Relaxed structures from a DFT study of gaseous VBr3; name: vanadium tribromide

They can include metastable forms and fragments. An ion may have rearranged or come apart. Learned potentials proposed many of the starting structures.

The neutral form of VBr3 (3 Br and 1 V atoms, triplet), relaxed in ωB97X-D3(BJ):
4
pbc="F F F"
V -0.017 -0.012 0.021
Br 1.112 -1.308 -1.508
Br 0.058 2.266 -0.292
Br -1.152 -0.947 1.779

The cation of VBr3 (3 Br and 1 V atoms, charge +1, doublet), relaxed in ωB97X-D3(BJ):
4
pbc="F F F"
V -0.139 -0.007 -0.094
Br 1.078 -1.276 -1.404
Br 0.106 2.17 -0.201
Br -1.045 -0.887 1.699

The anion of VBr3 (3 Br and 1 V atoms, charge -1, quartet), relaxed in ωB97X-D3(BJ):
4
pbc="F F F"
V 0.012 0.204 0.136
Br -0.189 -1.406 1.971
Br 2.183 0.429 -0.975
Br -2.006 0.772 -1.132
